Relaxed point defects in Cu2CdGeSeS3 (Cm)

Each is one defect in a periodic cell, named by the atoms that it adds and removes. Nearby atoms may have rearranged, and its site needn't be the most stable one. Unless it was free, the lattice is the bulk crystal's, which may come from another functional.

One Cd vacancy (Cd7Cu16Ge8S24Se8), relaxed in r2SCAN:
63
Lattice="-7.8716 -7.8621 0.0087 7.8716 -7.8621 -0.0087 -7.7562 0 10.6338" pbc="T T T"
Cu 3.944 -9.944 0.003
Cu 0.003 -9.715 0.013
Cu 0.003 -6.012 0.012
Cu 3.944 -5.782 0.002
Cu 0.059 -13.875 0.076
Cu -3.993 -9.946 0.084
Cu -3.993 -5.781 0.086
Cu 0.061 -1.852 0.076
S -1.973 -13.957 1.183
S 1.965 -10.009 1.175
S -1.977 -9.632 1.183
S -1.977 -6.094 1.183
S 1.965 -5.717 1.174
S -1.973 -1.769 1.182
S -5.909 -9.931 1.28
S -5.909 -5.796 1.28
Ge 1.939 -11.849 2.524
Ge 1.939 -3.878 2.525
Cd -1.914 -11.794 2.555
Ge -2.074 -7.863 2.623
Cd 2.029 -7.863 2.56
Cd -1.915 -3.931 2.554
Ge -1.915 -0.001 2.625
Se -7.808 -7.863 3.867
S -3.883 -7.863 3.879
S 0.195 -11.802 3.986
S 4.142 -7.863 3.989
S 0.194 -3.924 3.986
Se -4.083 -11.79 4.058
Se -0.147 -7.863 4.052
Se -4.083 -3.936 4.057
Cu -7.816 -9.834 5.227
Cu -3.877 -9.65 5.248
Cu -3.877 -6.077 5.248
Cu -7.816 -5.893 5.228
Cu -3.87 -13.866 5.317
Cu 0.056 -9.942 5.309
Cu 0.056 -5.784 5.309
Cu -3.87 -1.861 5.316
S -5.853 -13.947 6.494
S -9.763 -10.009 6.468
S -1.936 -10.018 6.469
S -5.855 -9.638 6.477
S -5.855 -6.089 6.476
S -9.763 -5.717 6.468
S -1.936 -5.708 6.468
S -5.853 -1.779 6.494
Cd -5.792 -11.782 7.874
Ge -1.931 -11.8 7.883
Cd -9.741 -7.863 7.863
Ge -5.871 -7.863 7.879
Cd -1.842 -7.863 7.855
Ge 2.005 -7.863 7.901
Cd -5.791 -3.944 7.874
Ge -1.931 -3.926 7.883
S -3.691 -11.815 9.318
S -7.632 -7.863 9.305
S 0.246 -7.863 9.318
S -3.691 -3.911 9.318
Se -7.946 -11.812 9.395
Se -11.882 -7.863 9.399
Se -4.008 -7.863 9.368
Se -7.946 -3.915 9.395
